Relaxed structures: Sr(001) on Mo2C(101) (ζ-Fe2N structure)

The metal film is strained to fit the substrate, and the learned potential PET-MAD placed it. DFT then relaxed the substrate's upper half and the film's two nearest planes, with the rest of the film rigid.

The strained film alone (28 Sr atoms), relaxed in r2SCAN+rVV10:
28
Lattice="-7.0197 6.0399 0 -7.0197 -12.0799 0 0 0 31.8373" pbc="T T F"
Sr -4.325 1.444 17.122
Sr -7.317 -11.392 17.189
Sr -6.271 -7.111 17.205
Sr -10.319 -6.325 17.191
Sr -5.325 -2.86 17.24
Sr -9.301 -1.977 17.199
Sr -8.348 2.38 17.178
Sr -8.828 -8.87 20.175
Sr -3.788 -5.416 20.191
Sr -7.824 -4.559 20.185
Sr -11.821 -3.699 20.177
Sr -2.805 -1.106 20.196
Sr -6.827 -0.237 20.191
Sr -5.825 4.075 20.163
Sr -7.315 -11.445 23.206
Sr -6.312 -7.131 23.206
Sr -10.323 -6.268 23.206
Sr -5.309 -2.816 23.206
Sr -9.32 -1.954 23.206
Sr -4.306 1.498 23.206
Sr -8.318 2.361 23.206
Sr -8.819 -8.856 26.239
Sr -3.805 -5.405 26.239
Sr -7.816 -4.542 26.239
Sr -11.828 -3.679 26.239
Sr -2.802 -1.091 26.239
Sr -6.813 -0.228 26.239
Sr -5.811 4.086 26.239

The substrate's slab alone (36 C and 72 Mo atoms), relaxed in r2SCAN+rVV10:
108
Lattice="-7.0197 6.0399 0 -7.0197 -12.0799 0 0 0 31.8373" pbc="T T F"
Mo -6.095 -8.302 5.5
C -11.745 -6.781 5.513
C -4.725 -6.781 5.513
C -11.748 -3.767 5.515
C -4.729 -3.767 5.515
Mo -6.095 -2.262 5.5
C -4.725 -0.741 5.513
C -4.729 2.273 5.515
Mo -6.095 3.778 5.5
Mo -13.255 -5.281 5.655
C -8.303 -5.338 5.688
Mo -6.236 -5.281 5.655
C -8.303 0.702 5.688
C -1.283 0.702 5.688
Mo -6.236 0.759 5.655
Mo -10.371 -5.283 6.053
Mo -3.352 -5.283 6.053
Mo -3.352 0.757 6.053
Mo -10.419 -8.304 6.266
Mo -10.419 -2.264 6.266
Mo -3.399 -2.264 6.266
Mo -8.244 -9.769 7.119
Mo -8.244 -3.729 7.119
Mo -8.244 2.31 7.119
Mo -8.212 -6.74 7.238
Mo -8.212 -0.7 7.238
Mo -1.192 -0.7 7.238
C -6.771 -8.296 7.381
C -6.771 -2.256 7.381
C -6.771 3.784 7.381
Mo -12.323 -6.77 7.677
Mo -5.303 -6.77 7.677
Mo -12.329 -3.798 7.677
Mo -5.309 -3.798 7.677
Mo -5.303 -0.73 7.677
Mo -5.309 2.242 7.677
Mo -10.127 -8.267 8.815
Mo -10.096 -5.324 8.804
Mo -10.127 -2.227 8.815
Mo -3.107 -2.227 8.815
Mo -10.096 0.716 8.804
Mo -3.076 0.716 8.804
C -8.659 -9.799 9.147
C -12.168 -5.301 9.147
C -5.149 -5.301 9.147
C -8.659 -3.759 9.147
C -5.149 0.739 9.147
C -8.659 2.281 9.147
Mo -7.227 -11.344 9.407
Mo -7.194 -8.324 9.443
Mo -7.227 -5.304 9.407
Mo -7.194 -2.284 9.443
Mo -7.227 0.736 9.407
Mo -7.194 3.756 9.443
Mo -11.994 -6.754 10.617
Mo -4.974 -6.754 10.617
Mo -12.05 -3.744 10.594
Mo -5.03 -3.744 10.594
Mo -4.974 -0.714 10.617
Mo -5.03 2.296 10.594
C -10.595 -8.305 10.936
C -7.063 -6.798 10.872
C -10.595 -2.265 10.936
C -3.575 -2.265 10.936
C -7.063 -0.758 10.872
C -7.063 5.282 10.872
Mo -9.136 -6.785 11.141
Mo -9.136 -0.745 11.141
Mo -2.116 -0.745 11.141
Mo -9.166 -9.828 11.163
Mo -9.165 -3.788 11.163
Mo -9.166 2.252 11.163
Mo -6.926 -11.387 12.392
Mo -6.96 -8.281 12.399
Mo -6.926 -5.347 12.392
Mo -6.96 -2.241 12.399
Mo -6.926 0.693 12.392
Mo -6.96 3.799 12.399
C -8.999 -5.324 12.646
C -12.53 -3.776 12.64
C -5.51 -3.776 12.64
C -8.999 0.716 12.646
C -1.98 0.716 12.646
C -5.51 2.264 12.64
Mo -11.059 -5.301 12.88
Mo -4.04 -5.301 12.88
Mo -4.04 0.739 12.88
Mo -11.033 -8.366 12.981
Mo -11.033 -2.326 12.981
Mo -4.013 -2.326 12.981
Mo -8.766 -9.633 13.833
Mo -8.766 -3.593 13.833
Mo -8.766 2.447 13.833
Mo -8.947 -6.88 14.031
Mo -8.947 -0.84 14.031
Mo -1.927 -0.84 14.031
C -10.93 -6.753 14.415
Mo -12.952 -6.748 14.386
Mo -5.932 -6.748 14.386
C -10.93 -0.713 14.415
Mo -5.932 -0.708 14.386
C -3.91 -0.713 14.415
Mo -6.168 -9.816 14.517
Mo -6.168 -3.777 14.517
Mo -6.168 2.263 14.517
C -7.428 -8.202 14.706
C -7.428 -2.162 14.706
C -7.428 3.878 14.706

The strained film alone (28 Sr atoms), relaxed in r2SCAN+rVV10:
28
Lattice="-7.0197 6.0399 0 -7.0197 -12.0799 0 0 0 31.8373" pbc="T T F"
Sr -7.255 -10.637 16.707
Sr -6.252 -6.323 16.707
Sr -10.263 -5.46 16.707
Sr -5.249 -2.009 16.707
Sr -9.261 -1.146 16.707
Sr -4.246 2.306 16.707
Sr -8.258 3.168 16.707
Sr -8.748 -8.056 19.72
Sr -3.734 -4.605 19.72
Sr -7.745 -3.742 19.72
Sr -11.757 -2.879 19.72
Sr -2.731 -0.291 19.72
Sr -6.742 0.572 19.72
Sr -5.74 4.886 19.72
Sr -7.25 -10.637 22.791
Sr -6.248 -6.322 22.791
Sr -10.259 -5.46 22.791
Sr -5.245 -2.008 22.791
Sr -9.256 -1.145 22.791
Sr -4.242 2.306 22.791
Sr -8.253 3.169 22.791
Sr -8.755 -8.048 25.824
Sr -3.741 -4.597 25.824
Sr -7.752 -3.734 25.824
Sr -11.763 -2.871 25.824
Sr -2.738 -0.282 25.824
Sr -6.749 0.58 25.824
Sr -5.746 4.895 25.824
